Relaxed structures from a DFT study of a Si dangling bond (backed by two Si and one O) near the interface of SiO2 on Si(001)

They can include metastable forms and reference structures, such as a clean host or a free molecule. Learned potentials proposed many of the starting structures, and made any amorphous part.

A reaction's end (FH7O86Si166), relaxed in r2SCAN:
260
Lattice="12.1738 0 0 0 12.1738 0 -0.3008 0.1299 29.8115" pbc="T T T"
O 0.974 8.325 -0.001
O 5.979 6.071 0.099
Si 9.368 11.251 0.107
O 3.818 1.387 0.212
Si 2.469 8.949 0.4
Si 2.267 0.923 0.537
O 10.425 10.089 0.474
Si 4.49 5.553 0.634
Si 11.735 7.676 0.629
Si 7.123 10.567 0.624
Si 5.296 1.921 0.697
Si 11.915 3.909 0.728
Si 7.468 6.618 0.667
Si 9.567 3.284 0.889
O 9.887 0.304 1.011
Si 2.33 10.981 1.677
Si 3.525 7.34 1.822
Si 6.121 0.079 1.922
Si 1.122 2.434 1.946
Si 7.21 8.589 1.928
Si 10.914 9.432 1.919
Si 8.42 4.966 2.031
Si 12.109 5.868 1.98
Si 4.827 3.737 2.067
Si 9.668 1.395 2.216
Si 4.18 11.56 3.144
Si 5.332 8.01 3.238
Si 0.521 10.417 3.161
Si 2.925 3.141 3.313
Si 1.771 6.641 3.257
Si 9.046 9.094 3.327
Si 7.811 0.689 3.432
Si 11.588 1.783 3.447
Si 6.649 4.285 3.407
Si 10.254 5.555 3.384
Si 1.13 8.55 4.541
Si 3.551 1.22 4.56
Si 5.998 6.18 4.64
Si 4.757 9.804 4.627
Si 10.881 3.679 4.692
Si 2.369 4.918 4.721
Si 8.447 10.962 4.668
Si -0.043 12.11 4.721
Si 7.21 2.482 4.786
Si 9.657 7.344 4.757
Si 1.784 0.609 6.017
Si 5.336 1.835 6.019
Si 0.525 4.307 6.046
Si 4.206 5.53 6.038
Si 11.527 7.972 6.018
Si 2.934 9.157 5.971
Si 6.599 10.369 6.01
Si 10.266 11.557 6.045
Si 9.069 3.073 6.077
Si 7.805 6.737 6.058
Si 9.672 1.229 7.397
Si 1.146 2.455 7.368
Si 4.78 3.677 7.38
Si 8.432 4.904 7.412
Si -0.07 6.136 7.391
Si 3.57 7.355 7.378
Si 7.208 8.56 7.409
Si 10.882 9.756 7.418
Si 2.361 10.966 7.381
Si 5.989 12.195 7.378
Si 7.825 0.638 8.734
Si 11.497 1.857 8.743
Si 2.96 3.079 8.739
Si 10.273 5.523 8.749
Si 1.756 6.727 8.748
Si 4.175 11.574 8.748
Si 6.603 4.272 8.757
Si 5.391 7.94 8.768
Si 9.045 9.145 8.772
Si 0.533 10.395 8.758
Si -0.074 0.054 10.119
Si 3.564 1.247 10.093
Si 7.233 2.458 10.114
Si 10.898 3.692 10.106
Si 2.375 4.899 10.112
Si 5.989 6.094 10.132
Si 9.638 7.305 10.136
Si 1.125 8.549 10.094
Si 4.787 9.767 10.119
Si 8.436 10.998 10.102
Si 2.95 9.138 11.445
Si 1.747 0.662 11.484
Si 5.392 1.846 11.45
Si 9.062 3.101 11.466
Si 0.569 4.276 11.473
Si 4.173 5.494 11.521
Si 7.815 6.68 11.51
Si 11.48 7.926 11.459
Si 6.612 10.397 11.466
Si 10.259 11.626 11.458
Si 9.679 1.298 12.825
Si -0.032 6.101 12.811
Si 7.188 8.549 12.794
Si 10.832 9.766 12.771
Si 2.334 10.963 12.771
Si 5.997 12.225 12.833
Si 1.186 2.484 12.896
Si 4.807 3.639 12.856
Si 8.443 4.861 12.918
Si 3.536 7.347 12.854
Si 8.991 9.199 14.127
Si 0.5 10.327 14.092
Si 4.141 11.555 14.137
Si 7.83 0.749 14.169
Si 11.495 1.901 14.216
Si 10.356 5.502 14.182
Si 1.742 6.692 14.249
Si 5.373 7.981 14.174
Si 3.049 3.013 14.295
Si 6.579 4.225 14.287
Si 9.714 7.387 15.43
Si 8.369 11.068 15.447
Si -0.1 12.153 15.426
Si 5.974 6.164 15.498
Si 3.591 1.103 15.635
Si 10.923 3.71 15.643
Si 2.504 4.894 15.613
Si 1.067 8.544 15.554
Si 4.774 9.787 15.559
Si 7.153 2.394 15.761
Si 7.939 6.593 16.662
Si 10.283 11.433 16.733
Si 1.773 0.111 16.815
Si 2.832 9.361 16.834
Si 6.439 10.932 16.789
Si 8.893 3.559 16.902
Si 0.677 4.333 16.936
Si 11.259 8.445 16.855
Si 5.537 1.053 17.011
Si 4.305 5.577 17.029
O 8.294 5.07 17.148
O 10.735 9.937 17.233
O 2.315 10.827 17.337
O 0.374 5.798 17.594
H 4.794 4.351 17.731
H 10.047 0.122 17.919
O 7.848 7.636 17.913
O 1.256 0.789 18.201
O 1.038 3.379 18.214
O 3.067 8.43 18.177
O 6.881 10.166 18.186
O 9.25 3.118 18.441
O 11.355 7.869 18.407
Si 4.142 7.304 18.669
Si 7.029 8.683 18.827
Si 11.714 6.352 18.858
O 10.364 5.5 19.02
O 5.538 8.077 18.977
Si 1.58 2.11 19.058
Si 4.603 1.354 19.212
O 3.193 2.201 19.243
H 11.177 9.219 19.54
Si 9.672 4.164 19.617
O 4.323 12.027 19.805
O 3.706 6.715 20.14
O 5.616 2.146 20.201
O 0.444 6.358 20.174
O 7.848 8.82 20.207
F 11.142 9.888 20.196
O 8.392 4.641 20.449
O 0.787 1.991 20.463
O 10.775 3.442 20.511
H 2.132 11.004 20.59
O 6.061 5.73 20.802
O 10.581 0.891 21.136
O 8.007 1.513 21.078
H 2.384 8.028 21.135
O 8.659 11.181 21.134
Si 3.461 11.391 21.053
Si 11.534 2.207 21.195
Si 4.691 6.355 21.4
Si 6.551 2.043 21.518
Si 7.258 4.935 21.538
Si 8.131 9.71 21.533
Si 9.101 0.461 21.648
Si 0.548 6.923 21.686
O 4.215 10.101 21.676
O 1.712 8.031 21.823
O 6.71 3.531 22.136
O 11.306 7.573 22.085
O 3.352 0.352 22.206
O 5.042 7.698 22.212
O 3.995 5.235 22.33
O 6.728 9.796 22.325
O 9.213 9.05 22.512
O 5.87 1.073 22.634
O 0.813 5.635 22.63
Si 5.235 9.257 22.592
O 11.771 2.655 22.732
O 7.771 5.851 22.772
Si 4.345 1.131 23.209
O 3.907 2.68 23.176
O 9.973 4.593 23.209
Si 10.392 8.235 23.224
O 9.021 0.554 23.265
Si 3.882 4.226 23.591
Si 10.995 3.522 23.859
Si 8.949 5.665 23.867
O 9.712 7.06 24.125
Si 1.087 5.292 24.178
O 11.3 9.145 24.217
O 4.978 9.434 24.192
O 2.465 4.485 24.312
O 11.293 0.247 24.459
Si 9.843 0.945 24.589
O 4.254 0.445 24.681
O -0.09 4.325 24.745
O 5.053 4.512 24.68
O 10.089 2.534 24.757
O 1.145 6.666 25.013
O 1.699 12.001 24.952
O 4.807 7.053 25.13
O 8.382 5.107 25.265
Si 5.436 8.508 25.446
O 7.063 8.494 25.594
Si 0.222 12.162 25.597
Si 11.186 9.379 25.824
Si 3.088 12.275 25.754
O 9.059 0.45 25.89
Si 4.95 5.621 25.858
O 9.592 9.432 26.087
O -0.238 10.753 26.29
Si 1.122 7.373 26.464
O 2.267 8.517 26.492
O 0.317 1.32 26.56
O 11.869 8.135 26.628
Si 8.077 9.263 26.607
O 2.914 1.394 26.726
Si 7.748 5.071 26.742
O 3.306 11.003 26.723
O 3.68 5.252 26.767
O 6.282 5.747 26.754
O 7.457 10.748 26.81
O 4.823 8.976 26.876
O 7.454 3.548 27.182
Si 3.325 9.477 27.247
Si 8.277 12.093 27.177
Si 1.561 1.927 27.451
O 1.753 3.548 27.611
O 1.383 6.204 27.577
O 7.266 1.029 27.757
Si 2.477 5.006 27.806
O 8.736 5.866 27.758
O 8.176 8.466 28.009
Si 7.284 2.511 28.4
O 9.326 11.73 28.354
Si 8.742 7.149 28.783
O 3.021 9.38 28.838
O 1.275 1.21 28.879
H -0.157 4.278 29.131
O 5.893 2.611 29.241
H 6.034 10.48 29.193
O 8.562 2.79 29.344
O 3.156 5.159 29.273
O 10.271 7.42 29.318

A reaction's end (FH7O86Si166), relaxed in r2SCAN:
260
Lattice="12.1738 0 0 0 12.1738 0 -0.3008 0.1299 29.8115" pbc="T T T"
O 0.975 8.327 -0.001
O 5.979 6.071 0.099
Si 9.367 11.25 0.106
O 3.818 1.388 0.209
Si 2.469 8.95 0.401
Si 2.267 0.924 0.536
O 10.425 10.09 0.475
Si 4.49 5.553 0.635
Si 11.736 7.678 0.629
Si 7.122 10.566 0.625
Si 5.296 1.922 0.695
Si 11.915 3.909 0.728
Si 7.467 6.619 0.669
Si 9.567 3.285 0.889
O 9.885 0.305 1.009
Si 2.329 10.982 1.678
Si 3.526 7.341 1.822
Si 6.12 0.08 1.921
Si 1.122 2.434 1.946
Si 7.21 8.59 1.929
Si 10.914 9.432 1.92
Si 8.42 4.966 2.031
Si 12.109 5.868 1.98
Si 4.828 3.737 2.067
Si 9.668 1.395 2.215
Si 4.18 11.56 3.144
Si 5.332 8.01 3.239
Si 0.521 10.418 3.161
Si 2.925 3.141 3.312
Si 1.771 6.641 3.257
Si 9.046 9.094 3.328
Si 7.811 0.689 3.431
Si 11.588 1.783 3.446
Si 6.65 4.285 3.407
Si 10.254 5.555 3.383
Si 1.13 8.549 4.54
Si 3.55 1.22 4.56
Si 5.998 6.179 4.64
Si 4.757 9.804 4.627
Si 10.881 3.679 4.691
Si 2.369 4.918 4.72
Si 8.447 10.962 4.667
Si -0.044 12.11 4.72
Si 7.21 2.482 4.786
Si 9.657 7.343 4.757
Si 1.784 0.609 6.016
Si 5.336 1.834 6.018
Si 0.525 4.306 6.045
Si 4.206 5.529 6.037
Si 11.527 7.971 6.018
Si 2.934 9.156 5.971
Si 6.599 10.369 6.01
Si 10.265 11.557 6.045
Si 9.069 3.073 6.077
Si 7.806 6.736 6.057
Si 9.672 1.229 7.397
Si 1.146 2.455 7.367
Si 4.779 3.676 7.38
Si 8.432 4.903 7.412
Si -0.07 6.135 7.39
Si 3.57 7.354 7.377
Si 7.208 8.559 7.408
Si 10.882 9.756 7.417
Si 2.36 10.966 7.38
Si 5.989 12.195 7.378
Si 7.825 0.638 8.733
Si 11.497 1.857 8.743
Si 2.959 3.078 8.738
Si 10.273 5.522 8.748
Si 1.756 6.726 8.747
Si 4.174 11.573 8.747
Si 6.603 4.271 8.757
Si 5.391 7.938 8.766
Si 9.045 9.144 8.772
Si 0.533 10.393 8.757
Si -0.073 0.053 10.117
Si 3.563 1.246 10.091
Si 7.234 2.458 10.114
Si 10.898 3.692 10.107
Si 2.374 4.899 10.111
Si 5.988 6.091 10.131
Si 9.639 7.304 10.136
Si 1.125 8.548 10.093
Si 4.787 9.765 10.117
Si 8.436 10.997 10.101
Si 5.391 1.845 11.447
Si 2.95 9.136 11.444
Si 1.747 0.661 11.483
Si 9.063 3.1 11.468
Si 0.569 4.277 11.472
Si 4.171 5.493 11.521
Si 7.816 6.675 11.508
Si 11.48 7.925 11.46
Si 6.611 10.396 11.463
Si 10.26 11.626 11.457
Si 9.681 1.295 12.826
Si -0.034 6.099 12.813
Si 7.186 8.545 12.787
Si 10.833 9.767 12.77
Si 2.336 10.961 12.769
Si 5.995 12.224 12.83
Si 1.187 2.484 12.893
Si 4.808 3.637 12.853
Si 8.445 4.861 12.92
Si 3.533 7.346 12.856
Si 8.989 9.191 14.118
Si 0.504 10.323 14.092
Si 4.141 11.552 14.137
Si 7.827 0.747 14.165
Si 11.498 1.904 14.215
Si 10.356 5.504 14.19
Si 5.374 7.977 14.171
Si 3.05 3.011 14.291
Si 6.579 4.223 14.286
Si 1.739 6.692 14.253
Si 9.718 7.395 15.435
Si 8.349 11.055 15.435
Si -0.082 12.158 15.421
Si 5.976 6.163 15.497
Si 3.594 1.101 15.635
Si 10.923 3.708 15.648
Si 2.505 4.889 15.61
Si 1.056 8.543 15.561
Si 4.774 9.781 15.557
Si 7.155 2.391 15.758
Si 7.942 6.592 16.659
Si 10.282 11.414 16.68
Si 1.784 0.104 16.822
Si 2.832 9.351 16.828
Si 6.432 10.929 16.794
Si 8.891 3.552 16.905
Si 0.682 4.322 16.936
Si 11.255 8.45 16.882
Si 5.54 1.053 17.009
Si 4.306 5.57 17.026
O 8.293 5.066 17.136
O 10.729 9.954 17.232
O 2.324 10.819 17.335
O 0.398 5.783 17.603
H 4.798 4.345 17.726
F 10.008 0.184 17.94
O 7.848 7.628 17.917
O 1.27 0.767 18.216
O 1.042 3.355 18.204
O 3.067 8.421 18.172
O 6.882 10.16 18.187
O 9.228 3.118 18.447
O 11.351 7.851 18.4
Si 4.142 7.297 18.666
Si 11.716 6.35 18.849
Si 7.028 8.676 18.826
O 10.372 5.482 19.002
O 5.537 8.072 18.974
Si 1.586 2.098 19.06
Si 4.613 1.357 19.211
O 3.198 2.197 19.248
Si 9.672 4.161 19.613
O 4.342 12.029 19.807
O 3.71 6.716 20.143
H 11.602 9.971 20.068
O 5.623 2.153 20.2
O 0.434 6.337 20.176
O 7.835 8.816 20.215
H 11.658 10.637 20.393
O 0.792 1.984 20.465
O 10.77 3.43 20.509
O 8.404 4.653 20.456
H 2.148 11.008 20.578
O 6.064 5.725 20.804
Si 3.474 11.395 21.05
O 8.007 1.494 21.077
H 2.405 7.983 21.109
O 8.7 11.16 21.124
O 10.594 0.882 21.153
Si 11.539 2.206 21.196
Si 4.698 6.358 21.4
Si 6.556 2.042 21.517
Si 7.265 4.936 21.54
Si 8.127 9.707 21.536
Si 9.107 0.452 21.646
Si 0.548 6.932 21.671
O 4.221 10.104 21.678
O 1.725 8.03 21.788
O 6.726 3.528 22.137
O 11.323 7.628 22.061
O 3.352 0.355 22.203
O 5.059 7.704 22.207
O 3.996 5.245 22.333
O 6.732 9.816 22.334
O 9.215 9.047 22.51
O 5.868 1.077 22.634
O 0.789 5.658 22.64
Si 5.24 9.262 22.595
O 11.78 2.66 22.73
O 7.769 5.855 22.776
Si 4.342 1.136 23.207
O 3.903 2.685 23.171
O 9.967 4.585 23.203
Si 10.399 8.239 23.222
O 9.018 0.537 23.264
Si 3.875 4.23 23.59
Si 10.994 3.519 23.856
Si 8.953 5.662 23.864
O 9.734 7.05 24.111
Si 1.077 5.3 24.181
O 11.3 9.15 24.221
O 4.979 9.434 24.193
O 2.455 4.49 24.303
O 11.294 0.243 24.456
Si 9.841 0.938 24.585
O 4.25 0.45 24.679
O 10.086 2.527 24.748
O -0.099 4.329 24.746
O 5.045 4.511 24.682
O 1.143 6.668 25.023
O 1.697 11.999 24.955
O 4.806 7.052 25.129
O 8.388 5.114 25.267
Si 5.435 8.507 25.447
O 7.063 8.492 25.596
Si 0.22 12.163 25.599
Si 11.184 9.382 25.83
Si 3.088 12.277 25.753
O 9.06 0.446 25.889
Si 4.946 5.621 25.858
O 9.589 9.43 26.087
O -0.243 10.756 26.295
Si 1.12 7.377 26.473
O 2.264 8.522 26.497
O 0.314 1.323 26.558
O 11.866 8.139 26.634
Si 8.074 9.263 26.61
O 2.912 1.396 26.724
Si 7.748 5.073 26.742
O 3.31 11.006 26.722
O 3.676 5.257 26.767
O 6.28 5.746 26.751
O 7.454 10.748 26.809
O 4.822 8.975 26.877
O 7.456 3.55 27.179
Si 3.326 9.48 27.25
Si 8.276 12.093 27.177
Si 1.559 1.93 27.45
O 1.751 3.55 27.611
O 1.382 6.209 27.586
O 7.267 1.031 27.754
Si 2.475 5.008 27.809
O 8.733 5.869 27.759
O 8.174 8.468 28.012
Si 7.284 2.512 28.398
O 9.325 11.727 28.353
Si 8.741 7.151 28.786
O 3.023 9.385 28.84
O 1.274 1.211 28.878
H -0.158 4.278 29.13
O 5.893 2.611 29.238
H 6.034 10.479 29.193
O 8.562 2.792 29.343
O 3.158 5.157 29.274
O 10.271 7.422 29.318

A reaction's end (FH7O86Si166), relaxed in HSE06:
260
Lattice="12.1738 0 0 0 12.1738 0 -0.3008 0.1299 29.8115" pbc="T T T"
O 0.975 8.331 0.033
O 5.986 6.082 0.132
Si 9.372 11.261 0.136
O 3.826 1.376 0.254
Si 2.469 8.955 0.42
O 10.433 10.112 0.516
Si 2.274 0.924 0.569
Si 5.305 1.915 0.722
Si 4.497 5.561 0.65
Si 7.471 6.628 0.697
Si 11.733 7.686 0.655
Si 7.131 10.57 0.657
Si 11.913 3.911 0.768
Si 9.568 3.295 0.928
O 9.872 0.327 1.027
Si 2.331 10.981 1.704
Si 3.525 7.343 1.838
Si 10.917 9.437 1.948
Si 6.122 0.076 1.952
Si 1.122 2.434 1.974
Si 12.106 5.875 2.005
Si 7.211 8.595 1.958
Si 4.829 3.739 2.078
Si 8.42 4.976 2.061
Si 9.663 1.402 2.243
Si 0.525 10.415 3.185
Si 4.18 11.556 3.164
Si 2.928 3.143 3.328
Si 1.772 6.642 3.273
Si 5.329 8.011 3.256
Si 6.646 4.287 3.425
Si 10.254 5.56 3.407
Si 9.047 9.093 3.351
Si 7.81 0.688 3.457
Si 11.588 1.78 3.465
Si 3.548 1.219 4.57
Si 1.13 8.546 4.557
Si 4.752 9.801 4.645
Si 10.879 3.678 4.701
Si 2.368 4.917 4.733
Si 5.993 6.18 4.653
Si 8.444 10.959 4.686
Si -0.047 12.106 4.737
Si 7.205 2.484 4.802
Si 9.654 7.344 4.779
Si 1.782 0.608 6.024
Si 5.33 1.831 6.026
Si 4.203 5.528 6.048
Si 11.526 7.97 6.03
Si 2.93 9.152 5.985
Si 6.594 10.365 6.022
Si 9.067 3.073 6.085
Si 0.522 4.304 6.052
Si 7.799 6.735 6.07
Si 10.262 11.553 6.057
Si 9.666 1.226 7.399
Si 1.139 2.451 7.369
Si 4.772 3.67 7.383
Si 8.428 4.902 7.417
Si -0.074 6.131 7.395
Si 3.563 7.349 7.386
Si 7.199 8.557 7.418
Si 10.877 9.753 7.425
Si 2.353 10.963 7.385
Si 5.981 12.192 7.382
Si 7.819 0.632 8.73
Si 11.49 1.853 8.741
Si 2.95 3.073 8.737
Si 4.165 11.572 8.748
Si 6.598 4.263 8.751
Si 10.269 5.519 8.75
Si 1.748 6.719 8.751
Si 5.381 7.936 8.772
Si 9.039 9.14 8.773
Si 0.526 10.393 8.76
Si -0.084 0.051 10.116
Si 3.548 1.241 10.089
Si 7.227 2.45 10.107
Si 10.89 3.685 10.1
Si 2.362 4.887 10.109
Si 5.979 6.08 10.119
Si 9.633 7.302 10.133
Si 1.115 8.544 10.088
Si 4.772 9.766 10.116
Si 8.431 10.993 10.096
Si 5.382 1.84 11.431
Si 2.931 9.142 11.439
Si 6.604 10.392 11.449
Si 1.732 0.659 11.481
Si 9.057 3.087 11.457
Si 0.556 4.26 11.467
Si 4.163 5.486 11.505
Si 7.807 6.659 11.489
Si 11.473 7.927 11.456
Si 10.251 11.621 11.453
Si 9.675 1.289 12.821
Si 4.793 3.629 12.834
Si -0.045 6.09 12.789
Si 3.524 7.342 12.827
Si 7.175 8.529 12.754
Si 10.83 9.769 12.768
Si 2.305 10.961 12.771
Si 5.986 12.22 12.809
Si 1.165 2.471 12.9
Si 8.435 4.846 12.901
Si 7.814 0.742 14.143
Si 5.364 7.971 14.135
Si 8.973 9.171 14.08
Si 0.476 10.347 14.119
Si 4.131 11.547 14.105
Si 11.479 1.88 14.235
Si 10.348 5.484 14.162
Si 1.731 6.688 14.212
Si 3.04 3.003 14.273
Si 6.564 4.218 14.261
Si 9.707 7.372 15.391
Si 8.328 11.03 15.379
Si 5.962 6.161 15.464
Si 1.046 8.523 15.525
Si 4.756 9.772 15.513
Si -0.141 12.154 15.501
Si 3.578 1.085 15.602
Si 10.919 3.709 15.64
Si 2.5 4.898 15.567
Si 7.123 2.384 15.733
Si 7.924 6.607 16.621
Si 6.412 10.922 16.739
Si 10.196 11.356 16.718
Si 1.794 0.086 16.828
Si 8.848 3.591 16.849
Si 11.251 8.399 16.837
Si 2.826 9.32 16.784
Si 0.711 4.302 16.915
Si 5.513 1.037 16.988
Si 4.3 5.561 16.992
O 8.26 5.086 17.135
O 10.697 9.876 17.178
O 2.319 10.782 17.282
O 0.408 5.735 17.62
H 4.788 4.326 17.672
O 7.842 7.655 17.865
H 9.783 12.067 17.942
O 1.199 3.337 18.128
O 3.082 8.396 18.126
O 6.85 10.164 18.14
F 11.171 1.688 18.153
O 1.46 0.727 18.275
H 10.346 2.135 18.32
O 9.183 3.139 18.423
O 11.363 7.817 18.358
Si 4.152 7.284 18.638
Si 11.715 6.331 18.836
Si 7.021 8.69 18.785
O 5.546 8.055 18.948
O 10.359 5.478 18.983
Si 1.657 2.108 19.061
Si 4.631 1.345 19.223
O 3.261 2.238 19.325
Si 9.642 4.19 19.613
O 4.335 12.028 19.827
O 3.717 6.718 20.122
O 5.709 2.095 20.172
O 0.395 6.319 20.183
O 7.837 8.846 20.167
O 0.81 2.044 20.442
O 8.382 4.679 20.448
O 10.718 3.398 20.473
H 2.139 11.019 20.617
O 6.06 5.733 20.816
O 8.051 1.487 21.127
H 2.396 7.96 21.052
O 8.728 11.156 21.126
Si 3.471 11.403 21.074
O 10.625 0.87 21.156
Si 11.551 2.211 21.163
Si 4.688 6.365 21.392
Si 6.584 2.022 21.524
Si 7.251 4.936 21.549
Si 8.126 9.704 21.506
Si 9.149 0.434 21.672
Si 0.537 6.955 21.656
O 1.704 8.064 21.709
O 4.216 10.115 21.703
O 6.728 3.518 22.118
O 11.324 7.653 22.064
O 3.364 0.361 22.229
O 5.036 7.707 22.204
O 3.988 5.247 22.317
O 6.729 9.805 22.297
O 9.199 9.027 22.482
O 5.878 1.082 22.646
O 0.808 5.702 22.638
Si 5.242 9.261 22.594
O 11.778 2.691 22.69
O 7.757 5.833 22.795
Si 4.355 1.146 23.225
O 3.92 2.693 23.179
O 9.962 4.59 23.203
Si 10.383 8.243 23.217
O 9.065 0.495 23.287
Si 3.876 4.24 23.579
Si 11.002 3.528 23.833
Si 8.949 5.657 23.875
O 9.72 7.052 24.098
Si 1.086 5.316 24.17
O 11.266 9.16 24.223
O 5.014 9.43 24.196
O 2.455 4.495 24.285
O 11.334 0.262 24.478
Si 9.876 0.937 24.602
O 4.263 0.473 24.702
O 10.105 2.529 24.725
O -0.092 4.342 24.716
O 5.044 4.538 24.665
O 1.166 6.669 25.03
O 1.721 12.005 24.983
O 4.813 7.067 25.157
O 8.408 5.117 25.288
Si 5.447 8.519 25.467
O 7.07 8.509 25.633
Si 0.246 12.162 25.624
Si 3.107 0.116 25.78
Si 11.187 9.379 25.834
O 9.102 0.46 25.915
Si 4.951 5.625 25.859
O 9.602 9.421 26.123
O -0.231 10.749 26.293
Si 1.138 7.379 26.476
O 2.274 8.529 26.514
O 0.338 1.31 26.596
O 11.884 8.136 26.621
Si 8.086 9.276 26.642
O 6.287 5.738 26.745
O 3.32 11.016 26.745
O 2.929 1.401 26.756
Si 7.758 5.081 26.759
O 3.688 5.237 26.766
O 7.484 10.769 26.825
O 4.823 8.993 26.887
O 7.468 3.565 27.214
Si 8.308 12.108 27.197
Si 3.329 9.49 27.268
Si 1.577 1.93 27.482
O 1.763 3.552 27.636
O 1.404 6.209 27.584
O 7.303 1.05 27.766
Si 2.493 5.009 27.816
O 8.727 5.893 27.774
O 8.175 8.485 28.046
Si 7.3 2.522 28.426
O 9.337 11.733 28.384
Si 8.742 7.164 28.809
O 1.292 1.221 28.91
O 3.017 9.391 28.855
H -0.165 4.273 29.169
H 6.043 10.485 29.227
O 5.907 2.59 29.264
O 3.178 5.174 29.276
O 10.268 7.431 29.347
O 8.565 2.818 29.377
